Relaxed structures from a DFT study of Zr on Cl's site in free-standing monolayer ZrNCl (β)

They can include metastable forms and reference structures, such as a clean host or a free molecule. Learned potentials proposed many of the starting structures, and made any amorphous part.

A slab (Cl53N54Zr55, charge +2, net moment 3 μB), relaxed in r2SCAN+rVV10:
162
Lattice="16.2167 9.3627 0 -16.2167 9.3627 0 0 0 22" pbc="T T F"
Cl -3.586 2.079 7.582
Cl 0.002 2.076 7.568
Cl -5.434 5.211 7.561
Cl -1.801 5.201 7.562
Cl 1.813 5.183 7.607
Cl 5.404 5.183 7.598
Cl 9.026 5.212 7.589
Cl -14.399 8.334 7.608
Cl -7.254 8.346 7.587
Cl -3.617 8.341 7.561
Cl 0.015 8.309 7.588
Cl 3.6 8.294 7.601
Cl 7.219 8.323 7.581
Cl 10.85 8.336 7.592
Cl -10.882 8.36 7.65
Cl -12.611 11.436 7.598
Cl 1.807 11.403 7.61
Cl 5.389 11.44 7.594
Cl 9.002 11.449 7.576
Cl -9.048 11.454 7.618
Cl -5.413 11.465 7.583
Cl -1.787 11.451 7.587
Cl -3.572 14.587 7.596
Cl 0.024 14.57 7.61
Cl 3.588 14.574 7.62
Cl 7.162 14.587 7.595
Cl -1.744 17.706 7.622
Zr 1.8 1.046 9.327
Zr -3.637 4.179 9.338
Zr -1.836 7.303 9.336
Zr -1.786 1.054 9.39
Zr -7.229 4.173 9.359
Zr -0.022 4.17 9.357
Zr 3.616 4.157 9.398
Zr 7.222 4.172 9.383
Zr 1.805 7.249 9.398
Zr -12.632 7.295 9.443
Zr -9.037 7.293 9.392
Zr -5.436 7.3 9.351
Zr 5.442 7.291 9.361
Zr 9.038 7.294 9.371
Zr -10.835 10.414 9.439
Zr -7.22 10.418 9.377
Zr -3.612 10.42 9.359
Zr 0.005 10.379 9.385
Zr 3.604 10.375 9.392
Zr 7.214 10.414 9.366
Zr 10.82 10.413 9.368
Zr -5.391 13.54 9.374
Zr -1.787 13.519 9.381
Zr 1.807 13.497 9.39
Zr 5.388 13.523 9.388
Zr 0.024 16.636 9.412
Zr -3.574 16.656 9.391
N -5.421 3.13 9.816
N -1.811 3.14 9.822
N 1.791 3.081 9.833
N -0.032 6.248 9.825
N 7.237 6.246 9.835
N -7.233 6.254 9.826
N -3.632 6.255 9.801
N 10.843 6.26 9.843
N -5.417 9.379 9.822
N -1.81 9.373 9.822
N 5.415 9.365 9.836
N 9.023 9.375 9.831
N -7.201 12.5 9.841
N -3.595 12.496 9.833
N 0.006 12.458 9.85
N 7.194 12.491 9.832
N 5.391 3.138 9.883
N 3.638 6.232 9.851
N 1.804 9.291 9.877
N -16.151 9.396 9.886
N -9.036 9.38 9.863
N 12.648 9.385 9.852
N 3.601 12.454 9.855
N -1.773 15.609 9.858
N 1.81 15.585 9.876
N 5.372 15.615 9.872
N -12.693 9.413 9.952
N -7.218 4.17 11.53
N -3.633 4.183 11.51
N -5.429 7.296 11.523
N -1.852 7.302 11.511
N 5.455 7.298 11.534
N 9.037 7.296 11.543
N -7.211 10.415 11.544
N -3.611 10.412 11.531
N 7.218 10.41 11.538
N 10.826 10.418 11.541
N -5.392 13.539 11.545
N -1.783 1.083 11.583
N -0.032 4.195 11.563
N 3.591 4.18 11.64
N 7.218 4.173 11.557
N 1.8 7.164 11.628
N -9.023 7.287 11.556
N 12.646 7.302 11.566
N -10.819 10.421 11.604
N 0.009 10.368 11.556
N 3.596 10.366 11.563
N -1.789 13.517 11.552
N 1.803 13.494 11.563
N 5.395 13.517 11.557
N 0.025 16.626 11.592
N 3.579 16.654 11.621
N 1.784 1.082 12.046
Zr -5.427 3.137 11.986
Zr 5.45 3.149 12.039
Zr -1.861 3.166 11.965
Zr 1.765 3.221 11.954
Zr -7.221 6.248 11.995
Zr -3.649 6.262 11.975
Zr -0.096 6.278 11.961
Zr 3.691 6.275 11.979
Zr 7.252 6.259 12.006
Zr 10.835 6.255 12.009
Zr 1.801 9.321 12.034
Zr 16.153 9.326 12.025
Zr -8.996 9.366 12.023
Zr -5.412 9.374 11.992
Zr -1.825 9.375 11.995
Zr 5.43 9.374 12.007
Zr 9.021 9.376 11.999
Zr 12.608 9.381 12.015
Zr -7.184 12.494 12.007
Zr -3.601 12.487 12.003
Zr 0 12.453 12.015
Zr 3.607 12.453 12.02
Zr 7.206 12.487 12.002
Zr 1.803 15.547 12.033
Zr -1.793 15.582 12.022
Zr 5.405 15.59 12.032
Zr -12.574 9.344 12.113
Cl -3.573 2.117 13.802
Cl -5.411 5.211 13.78
Cl -1.825 5.204 13.779
Cl 5.409 5.219 13.82
Cl 9.029 5.218 13.799
Cl -10.767 8.274 13.841
Cl -7.201 8.328 13.795
Cl -3.617 8.322 13.782
Cl -0.021 8.268 13.803
Cl 3.613 8.272 13.811
Cl 7.227 8.33 13.797
Cl 10.828 8.344 13.801
Cl -5.396 11.45 13.793
Cl -1.805 11.428 13.797
Cl 1.799 11.402 13.81
Cl 5.412 11.427 13.803
Cl -8.964 11.464 13.813
Cl 9.02 11.454 13.79
Cl 0.003 14.539 13.822
Cl 3.6 14.53 13.824
Cl -3.589 14.571 13.806
Cl 7.212 14.556 13.8
Cl 14.442 8.373 13.853
Cl -12.267 11.255 14.144
Cl 1.847 17.579 14.132
Zr 1.45 1.445 14.276
Cl 1.448 4.066 14.439

A slab (Cl53N54Zr55, charge +2, net moment 1 μB), relaxed in r2SCAN+rVV10:
162
Lattice="16.2167 9.3627 0 -16.2167 9.3627 0 0 0 22" pbc="T T F"
Cl 0 2.082 7.504
Cl 3.583 2.078 7.514
Cl 1.788 5.187 7.514
Cl 5.431 5.217 7.486
Cl -10.847 8.322 7.536
Cl -7.208 8.306 7.532
Cl -0.02 8.294 7.536
Cl 3.613 8.346 7.5
Cl 7.256 8.361 7.525
Cl -8.986 11.442 7.5
Cl -5.368 11.435 7.534
Cl 12.607 11.444 7.547
Cl 1.786 11.453 7.532
Cl 5.416 11.482 7.534
Cl -7.151 14.588 7.525
Cl -1.805 17.681 7.547
Cl -9.044 5.225 7.561
Cl -5.402 5.175 7.568
Cl -1.818 5.154 7.578
Cl -3.593 8.275 7.558
Cl 10.89 8.369 7.596
Cl -1.8 11.403 7.561
Cl 9.05 11.473 7.579
Cl -3.559 14.587 7.579
Cl -0.022 14.583 7.567
Cl 3.567 14.599 7.558
Cl 1.752 17.697 7.577
Zr 14.404 10.398 9.236
Zr 1.802 1.059 9.328
Zr 0.015 4.153 9.328
Zr 3.642 4.185 9.269
Zr 7.241 4.18 9.282
Zr -9.045 7.295 9.334
Zr -5.44 7.281 9.323
Zr 1.833 7.298 9.281
Zr 5.438 7.303 9.283
Zr 9.037 7.3 9.327
Zr -10.783 10.424 9.281
Zr -7.191 10.409 9.303
Zr -3.593 10.374 9.343
Zr -0.008 10.368 9.334
Zr 3.615 10.416 9.303
Zr 7.215 10.43 9.328
Zr -5.38 13.519 9.328
Zr 1.783 13.497 9.323
Zr 5.385 13.55 9.343
Zr -3.611 4.146 9.379
Zr -7.219 4.176 9.355
Zr -1.805 7.24 9.357
Zr 12.632 7.293 9.398
Zr 10.829 10.416 9.398
Zr -1.796 13.508 9.355
Zr -0.018 16.648 9.378
Zr 3.564 16.665 9.357
N 5.431 3.138 9.731
N 3.63 6.257 9.731
N 7.234 6.258 9.75
N -0.06 0.05 9.812
N -1.79 3.046 9.812
N 1.813 3.129 9.773
N -3.633 6.216 9.815
N 0.028 6.227 9.779
N -10.881 6.282 9.826
N -7.247 6.25 9.798
N -1.804 9.284 9.826
N -12.614 9.396 9.779
N -8.999 9.371 9.764
N -5.4 9.355 9.782
N 1.813 9.37 9.764
N 5.418 9.379 9.761
N 9.028 9.389 9.806
N -0.014 12.447 9.798
N -7.188 12.488 9.761
N -3.584 12.46 9.803
N 3.598 12.494 9.782
N 7.196 12.514 9.803
N -5.375 15.609 9.805
N 1.764 15.594 9.815
N -5.386 3.137 9.855
N 12.696 9.412 9.9
N -1.779 15.615 9.855
N 3.638 4.182 11.438
N 1.834 1.057 11.543
N -7.22 4.171 11.527
N 0.029 4.183 11.543
N -9.046 7.295 11.505
N -5.453 7.299 11.493
N 1.858 7.295 11.452
N 5.429 7.301 11.454
N 9.011 7.284 11.485
N -10.773 10.447 11.452
N -7.206 10.409 11.476
N -3.585 10.366 11.512
N -0.009 10.366 11.505
N 3.608 10.404 11.476
N 7.207 10.421 11.494
N -8.983 13.537 11.454
N -5.392 13.516 11.494
N -1.801 13.51 11.527
N 1.791 13.476 11.493
N 5.382 13.56 11.512
N -3.559 4.16 11.635
N -1.803 7.161 11.585
N -12.72 7.344 11.585
N 10.805 10.426 11.563
N -3.588 16.63 11.562
N 0.02 16.686 11.634
Zr -1.762 3.163 11.933
Zr 1.882 3.169 11.908
Zr 5.448 3.158 11.907
Zr 7.219 6.25 11.922
Zr -3.688 6.268 11.936
Zr 0.098 6.272 11.902
Zr 3.656 6.262 11.907
Zr -16.162 9.378 11.932
Zr -12.539 9.435 11.902
Zr -8.997 9.382 11.937
Zr 1.823 9.366 11.937
Zr 5.412 9.372 11.933
Zr -7.198 12.486 11.933
Zr 1.781 15.52 11.936
Zr -5.447 3.147 12.01
Zr -10.852 6.272 11.984
Zr -7.251 6.26 11.965
Zr -1.797 9.314 11.984
Zr -5.418 9.374 11.953
Zr 8.985 9.363 11.967
N 14.402 10.396 12.045
Zr -0.007 12.438 11.965
Zr -3.606 12.453 11.966
Zr 3.606 12.469 11.953
Zr 7.179 12.499 11.966
Zr -5.419 15.585 11.967
Zr -1.801 15.557 12.011
Zr 12.533 9.317 12.06
Cl 3.62 2.118 13.724
Cl 1.842 5.199 13.724
Cl 5.418 5.21 13.713
Cl -7.227 8.338 13.748
Cl 3.62 8.315 13.722
Cl 7.19 8.322 13.734
Cl -5.41 11.429 13.748
Cl 1.805 11.421 13.748
Cl 5.39 11.448 13.748
Cl -9.009 11.463 13.722
Cl -7.217 14.552 13.734
Cl -9.042 5.23 13.762
Cl -5.402 5.215 13.79
Cl -3.609 8.272 13.765
Cl 0.029 8.26 13.755
Cl 10.707 8.264 13.779
Cl -10.852 8.38 13.755
Cl -1.795 11.403 13.762
Cl 8.961 11.463 13.77
Cl -3.613 14.514 13.77
Cl 0.012 14.563 13.79
Cl 3.557 14.587 13.765
Cl 14.04 8.183 14.144
Cl 12.302 11.19 14.145
Zr -1.38 1.288 14.297
Cl -1.272 3.792 14.514
Cl -15.375 9.49 14.513

A slab (Cl53N54Zr55, charge +2, net moment 3 μB), relaxed in r2SCAN+rVV10:
162
Lattice="16.2167 9.3627 0 -16.2167 9.3627 0 0 0 22" pbc="T T F"
Cl -0.002 2.079 7.519
Cl 3.583 2.076 7.519
Cl 1.788 5.187 7.519
Cl 5.431 5.217 7.49
Cl -10.848 8.32 7.543
Cl -7.21 8.305 7.537
Cl -0.021 8.292 7.544
Cl 3.612 8.345 7.505
Cl 7.254 8.36 7.529
Cl -8.986 11.439 7.505
Cl -5.369 11.432 7.54
Cl 1.785 11.45 7.537
Cl 5.414 11.481 7.539
Cl -7.152 14.586 7.529
Cl -9.046 5.224 7.567
Cl -5.404 5.175 7.574
Cl -1.819 5.158 7.583
Cl -3.594 8.275 7.564
Cl 14.409 8.32 7.56
Cl 10.887 8.366 7.603
Cl -1.801 11.4 7.568
Cl 12.608 11.44 7.56
Cl 9.049 11.472 7.585
Cl -3.56 14.584 7.586
Cl -0.023 14.578 7.574
Cl 3.567 14.596 7.564
Cl 1.756 17.692 7.583
Zr 1.798 1.057 9.334
Zr 0.013 4.15 9.335
Zr 3.643 4.184 9.273
Zr 7.241 4.179 9.287
Zr -9.047 7.293 9.34
Zr -5.442 7.282 9.329
Zr 1.833 7.296 9.286
Zr 5.438 7.303 9.287
Zr 9.037 7.298 9.332
Zr -10.784 10.423 9.286
Zr -7.193 10.407 9.308
Zr -3.594 10.372 9.349
Zr -0.009 10.366 9.34
Zr 3.615 10.414 9.308
Zr 7.215 10.428 9.333
Zr 14.406 10.398 9.264
Zr -5.381 13.518 9.333
Zr 1.783 13.493 9.328
Zr 5.384 13.549 9.348
Zr -3.613 4.147 9.385
Zr -7.22 4.174 9.361
Zr -1.806 7.237 9.364
Zr 12.631 7.293 9.405
Zr 10.83 10.413 9.405
Zr -1.798 13.507 9.361
Zr -0.017 16.644 9.385
Zr 3.562 16.664 9.363
N 5.432 3.138 9.736
N 3.631 6.257 9.736
N -0.055 0.035 9.815
N -1.799 3.056 9.815
N 1.817 3.13 9.777
N -7.248 6.248 9.805
N -3.635 6.221 9.822
N 0.028 6.223 9.787
N 7.233 6.257 9.755
N -1.804 9.281 9.834
N -12.615 9.397 9.786
N -9.001 9.369 9.77
N -5.402 9.355 9.788
N 1.811 9.368 9.77
N 5.417 9.378 9.766
N 9.026 9.386 9.812
N -0.015 12.445 9.805
N -7.189 12.486 9.766
N -3.585 12.458 9.809
N 3.599 12.491 9.788
N 7.195 12.513 9.809
N -5.378 15.607 9.812
N 1.767 15.588 9.822
N 5.333 15.644 9.833
N -5.386 3.135 9.862
N 12.692 9.409 9.905
N -1.781 15.614 9.862
N 3.641 4.183 11.443
N -7.221 4.17 11.532
N -9.05 7.294 11.511
N -5.458 7.299 11.5
N 1.858 7.294 11.458
N 5.43 7.3 11.458
N 9.011 7.283 11.491
N -10.773 10.446 11.457
N -7.207 10.408 11.481
N -3.587 10.364 11.519
N -0.01 10.362 11.512
N 3.608 10.402 11.481
N 7.204 10.42 11.499
N -8.982 13.536 11.458
N -5.393 13.513 11.499
N -1.801 13.507 11.533
N 1.79 13.47 11.499
N 5.381 13.559 11.518
N 1.83 1.059 11.55
N -3.563 4.166 11.643
N 0.031 4.175 11.551
N -1.8 7.155 11.594
N -12.722 7.347 11.593
N 10.802 10.424 11.569
N -3.591 16.627 11.569
N 0.024 16.677 11.645
Zr -1.765 3.166 11.94
Zr 1.888 3.17 11.912
Zr 5.451 3.157 11.913
Zr 7.22 6.249 11.928
Zr -3.691 6.269 11.942
Zr 0.101 6.269 11.909
Zr 3.658 6.263 11.913
Zr -16.159 9.372 11.94
Zr -12.539 9.436 11.909
Zr -8.998 9.381 11.943
Zr 1.823 9.364 11.943
Zr 5.412 9.37 11.938
Zr -7.198 12.485 11.938
Zr 1.782 15.515 11.942
Zr -10.854 6.271 11.991
Zr -7.254 6.258 11.972
Zr -1.798 9.312 11.991
Zr -5.42 9.373 11.96
Zr 8.983 9.362 11.973
N 14.404 10.396 12.037
Zr -0.009 12.435 11.972
Zr -3.607 12.452 11.972
Zr 3.606 12.466 11.959
Zr 7.178 12.497 11.972
Zr 10.768 12.505 12.017
Zr -5.419 15.583 11.973
Zr -1.805 15.556 12.017
Zr 12.538 9.32 12.075
Cl 3.623 2.12 13.729
Cl 1.846 5.199 13.729
Cl 5.42 5.21 13.718
Cl 3.621 8.314 13.727
Cl 7.189 8.321 13.74
Cl -9.009 11.462 13.728
Cl -7.219 14.549 13.74
Cl -9.045 5.229 13.768
Cl -5.409 5.217 13.795
Cl -7.23 8.338 13.754
Cl -3.611 8.272 13.772
Cl 0.03 8.258 13.76
Cl 10.705 8.261 13.785
Cl -10.853 8.381 13.76
Cl -5.412 11.427 13.753
Cl -1.796 11.399 13.768
Cl 1.805 11.417 13.754
Cl 5.389 11.447 13.753
Cl 8.953 11.461 13.776
Cl -3.616 14.508 13.776
Cl 0.011 14.555 13.795
Cl 3.556 14.584 13.772
Cl 14.039 8.157 14.144
Cl 12.28 11.206 14.145
Zr -1.418 1.265 14.291
Cl -1.252 3.776 14.51
Cl -15.378 9.513 14.51

A slab (Cl53N54Zr55, net moment 1 μB), relaxed in r2SCAN+rVV10:
162
Lattice="16.2167 9.3627 0 -16.2167 9.3627 0 0 0 22" pbc="T T F"
Cl -3.601 2.079 7.54
Cl -5.429 5.205 7.528
Cl -1.81 5.208 7.521
Cl -7.237 8.336 7.549
Cl -3.619 8.343 7.523
Cl 0.01 8.335 7.536
Cl 7.209 8.321 7.541
Cl 10.821 8.322 7.54
Cl 8.997 11.445 7.538
Cl -5.415 11.459 7.543
Cl -1.794 11.457 7.547
Cl 0.012 2.066 7.557
Cl 1.814 5.209 7.559
Cl 5.404 5.187 7.558
Cl -14.396 8.344 7.611
Cl -10.85 8.339 7.596
Cl 3.602 8.31 7.558
Cl -12.616 11.424 7.6
Cl 1.807 11.415 7.571
Cl 5.392 11.441 7.553
Cl -9.037 11.451 7.577
Cl -7.202 14.565 7.55
Cl -3.587 14.576 7.553
Cl 0.019 14.565 7.568
Cl 3.594 14.565 7.577
Cl 7.177 14.574 7.556
Cl -1.767 17.69 7.573
Zr -7.217 4.167 9.344
Zr -3.624 4.168 9.332
Zr -0.024 4.177 9.325
Zr -5.428 7.289 9.336
Zr -1.837 7.311 9.311
Zr 5.436 7.288 9.341
Zr 9.029 7.289 9.349
Zr -3.615 10.423 9.341
Zr 7.208 10.411 9.347
Zr 10.811 10.404 9.342
Zr -1.801 1.046 9.355
Zr 1.802 1.048 9.442
Zr 3.604 4.158 9.379
Zr 7.209 4.167 9.366
Zr -9.029 7.285 9.37
Zr 1.802 7.264 9.366
Zr -10.818 10.407 9.407
Zr -7.213 10.412 9.359
Zr 0.003 10.386 9.363
Zr 3.603 10.384 9.371
Zr -5.401 13.532 9.354
Zr -1.79 13.525 9.361
Zr 1.802 13.506 9.371
Zr 5.395 13.517 9.367
Zr -3.59 16.648 9.361
Zr 0.016 16.641 9.392
Zr 3.596 16.647 9.408
N 0.021 0.022 9.84
N -1.805 3.132 9.786
N 1.783 3.114 9.775
N 5.388 3.131 9.847
N -7.226 6.248 9.798
N 3.628 6.246 9.811
N 7.233 6.244 9.803
N -3.622 6.25 9.772
N -0.033 6.276 9.775
N 1.807 9.312 9.838
N -9.01 9.369 9.827
N -5.411 9.367 9.795
N -1.816 9.387 9.788
N 5.41 9.363 9.805
N 9.007 9.37 9.798
N 12.615 9.366 9.802
N -7.21 12.495 9.812
N -3.598 12.498 9.804
N 0.002 12.46 9.817
N 3.599 12.463 9.824
N 7.204 12.488 9.804
N 10.799 12.481 9.787
N -5.391 15.608 9.807
N -1.79 15.607 9.82
N 1.811 15.588 9.837
N 5.388 15.597 9.834
N -12.63 9.38 9.897
N -3.614 4.168 11.495
N 7.219 4.168 11.536
N -0.054 4.252 11.512
N -9.009 7.276 11.533
N -5.422 7.294 11.505
N -1.865 7.313 11.483
N 5.453 7.306 11.511
N 9.023 7.288 11.519
N -7.206 10.408 11.525
N -3.608 10.413 11.512
N 0.006 10.382 11.532
N 3.592 10.37 11.541
N 7.218 10.406 11.519
N 10.808 10.417 11.516
N 14.373 10.417 11.523
N -5.399 13.538 11.524
N -1.798 13.513 11.53
N 1.806 13.494 11.54
N 5.399 13.513 11.537
N 9.002 13.523 11.513
N -3.583 16.648 11.534
N 3.584 4.187 11.616
N 1.807 7.185 11.593
N -10.791 10.427 11.574
N 0.011 16.627 11.562
N 3.585 16.619 11.586
Zr -1.808 3.126 11.945
Zr 1.723 3.229 11.923
Zr -3.639 6.242 11.946
Zr -0.095 6.296 11.909
Zr 3.683 6.271 11.937
N -14.382 10.409 11.874
Zr -5.408 3.133 11.957
Zr 5.431 3.15 12
Zr -7.211 6.239 11.966
Zr 7.24 6.252 11.974
Zr 10.826 6.252 11.975
Zr -12.556 9.324 12.031
Zr 1.796 9.327 11.997
Zr -8.994 9.36 11.989
Zr -5.407 9.369 11.964
Zr -1.823 9.377 11.962
Zr 5.424 9.375 11.975
Zr 9.018 9.369 11.968
Zr 12.593 9.369 11.968
Zr 16.142 9.366 11.983
Zr -7.191 12.488 11.977
Zr -3.606 12.489 11.973
Zr -0.001 12.464 11.982
Zr 3.606 12.458 11.989
Zr 7.21 12.482 11.973
Zr -1.791 15.591 11.985
Zr 1.79 15.562 11.991
Zr 5.41 15.586 11.997
Cl -3.58 2.101 13.787
Cl -5.407 5.205 13.772
Cl -1.818 5.215 13.763
Cl 5.403 5.217 13.811
Cl 9.022 5.214 13.785
Cl -10.763 8.263 13.817
Cl -7.196 8.322 13.782
Cl -3.614 8.324 13.768
Cl -0.018 8.279 13.789
Cl 3.607 8.273 13.794
Cl 7.22 8.327 13.783
Cl 10.814 8.334 13.787
Cl 14.422 8.363 13.82
Cl -5.396 11.448 13.783
Cl -1.806 11.431 13.783
Cl 1.798 11.406 13.795
Cl 5.41 11.425 13.792
Cl 9.017 11.448 13.776
Cl -8.964 11.461 13.798
Cl 0.001 14.543 13.81
Cl 3.597 14.533 13.808
Cl 7.217 14.548 13.788
Cl -3.596 14.568 13.789
Zr 1.415 1.524 14.138
Cl -12.286 11.22 14.095
Cl 1.821 17.649 14.074
Cl 1.423 4.04 14.479

A slab (Cl53N54Zr55, net moment 1 μB), relaxed in r2SCAN+rVV10:
162
Lattice="16.2167 9.3627 0 -16.2167 9.3627 0 0 0 22" pbc="T T F"
Cl -3.59 2.083 7.504
Cl 0.021 2.081 7.518
Cl -5.427 5.208 7.486
Cl -1.803 5.206 7.487
Cl 1.813 5.192 7.536
Cl 5.398 5.184 7.524
Cl 9.017 5.208 7.509
Cl -7.241 8.34 7.504
Cl -3.618 8.342 7.484
Cl 0.012 8.324 7.503
Cl 3.599 8.302 7.52
Cl 7.211 8.321 7.503
Cl 10.83 8.329 7.504
Cl 1.805 11.412 7.53
Cl 5.392 11.44 7.512
Cl 9.001 11.447 7.495
Cl -9.046 11.456 7.54
Cl -5.415 11.464 7.502
Cl -1.794 11.457 7.505
Cl -3.582 14.583 7.517
Cl 0.018 14.569 7.528
Cl 3.593 14.565 7.534
Cl 7.174 14.578 7.515
Cl -1.76 17.699 7.536
Cl 3.589 2.071 7.555
Cl -14.395 8.342 7.558
Cl -10.86 8.346 7.558
Zr -1.798 1.05 9.321
Zr -7.219 4.168 9.303
Zr -3.625 4.178 9.29
Zr -0.025 4.176 9.308
Zr 7.213 4.174 9.329
Zr -9.029 7.29 9.33
Zr -5.434 7.295 9.295
Zr -1.837 7.307 9.276
Zr 1.804 7.266 9.334
Zr 5.435 7.289 9.304
Zr 9.033 7.29 9.311
Zr 12.634 7.293 9.327
Zr -7.213 10.414 9.317
Zr -3.613 10.426 9.3
Zr -0.001 10.386 9.324
Zr 3.605 10.38 9.332
Zr 7.211 10.414 9.307
Zr 10.809 10.408 9.304
Zr -5.402 13.538 9.316
Zr -1.79 13.523 9.322
Zr 1.804 13.503 9.329
Zr 5.392 13.517 9.327
Zr 1.807 1.048 9.364
Zr 3.605 4.155 9.352
Zr -10.824 10.41 9.369
Zr 0.016 16.641 9.352
Zr 3.595 16.638 9.37
N -5.411 3.123 9.746
N -3.631 6.26 9.731
N -0.023 6.267 9.746
N -1.818 9.379 9.747
N 0.051 0.03 9.789
N -1.808 3.134 9.755
N 1.775 3.116 9.776
N 5.394 3.136 9.811
N -7.231 6.245 9.755
N 3.623 6.234 9.775
N 7.232 6.253 9.763
N 1.801 9.318 9.799
N -9.019 9.379 9.783
N -5.407 9.373 9.751
N 5.418 9.363 9.763
N 9.008 9.368 9.757
N 12.62 9.381 9.766
N -7.211 12.493 9.77
N -3.602 12.505 9.762
N 0.007 12.462 9.775
N 3.596 12.455 9.781
N 7.201 12.494 9.762
N -5.379 15.616 9.769
N -1.787 15.604 9.783
N 1.805 15.592 9.795
N 5.393 15.599 9.794
N -12.655 9.367 9.856
N -1.869 7.32 11.447
N -1.842 1.082 11.492
N -7.219 4.169 11.471
N -3.623 4.169 11.455
N -0.016 4.233 11.512
N 7.214 4.164 11.498
N -9.015 7.273 11.492
N -5.42 7.298 11.463
N 5.464 7.307 11.474
N 9.024 7.297 11.481
N -10.78 10.426 11.527
N -7.209 10.418 11.484
N -3.614 10.411 11.471
N 0.011 10.381 11.493
N 3.591 10.376 11.501
N 7.216 10.403 11.478
N 10.816 10.419 11.477
N -5.392 13.541 11.485
N -1.801 13.523 11.49
N 1.801 13.483 11.499
N 5.406 13.513 11.496
N -3.582 16.65 11.499
N 0.029 16.63 11.532
N 3.566 4.199 11.595
N 1.8 7.181 11.561
N 3.578 16.632 11.555
Zr -5.418 3.136 11.915
Zr -1.828 3.15 11.903
Zr 1.754 3.194 11.895
Zr -7.212 6.246 11.923
Zr -3.642 6.25 11.904
Zr -0.098 6.296 11.871
Zr 3.684 6.284 11.897
Zr 7.245 6.253 11.933
Zr 10.825 6.255 11.935
Zr -8.987 9.359 11.944
Zr -5.411 9.373 11.921
Zr -1.824 9.382 11.92
Zr 5.423 9.376 11.933
Zr 9.018 9.374 11.927
Zr 12.594 9.374 11.93
Zr 16.12 9.356 11.932
N -14.396 10.386 11.889
Zr -7.189 12.495 11.935
Zr -3.604 12.488 11.931
Zr -0.007 12.461 11.94
Zr 3.608 12.458 11.946
Zr 7.21 12.481 11.931
Zr 1.795 15.546 11.946
Zr -1.789 15.593 11.946
Zr 5.43 3.149 11.959
Zr -12.54 9.33 11.984
Zr 1.798 9.328 11.957
Zr 5.407 15.585 11.956
Cl -3.578 2.11 13.749
Cl -5.41 5.209 13.731
Cl -1.825 5.221 13.728
Cl 9.023 5.216 13.749
Cl -7.198 8.325 13.744
Cl -3.618 8.327 13.727
Cl 7.222 8.329 13.743
Cl 10.819 8.34 13.749
Cl -1.807 11.432 13.746
Cl -5.399 11.451 13.741
Cl 9.018 11.452 13.739
Cl -3.592 14.573 13.749
Cl 7.214 14.553 13.745
Cl 5.398 5.218 13.773
Cl -10.765 8.276 13.777
Cl -0.02 8.277 13.75
Cl 3.608 8.276 13.76
Cl 14.433 8.376 13.791
Cl 1.797 11.406 13.754
Cl 5.411 11.427 13.752
Cl -8.974 11.462 13.757
Cl 0.003 14.543 13.769
Cl 3.598 14.53 13.77
Cl -12.318 11.247 14.032
Zr 1.406 1.399 14.141
Cl 1.85 17.6 14.123
Cl 1.281 3.883 14.516
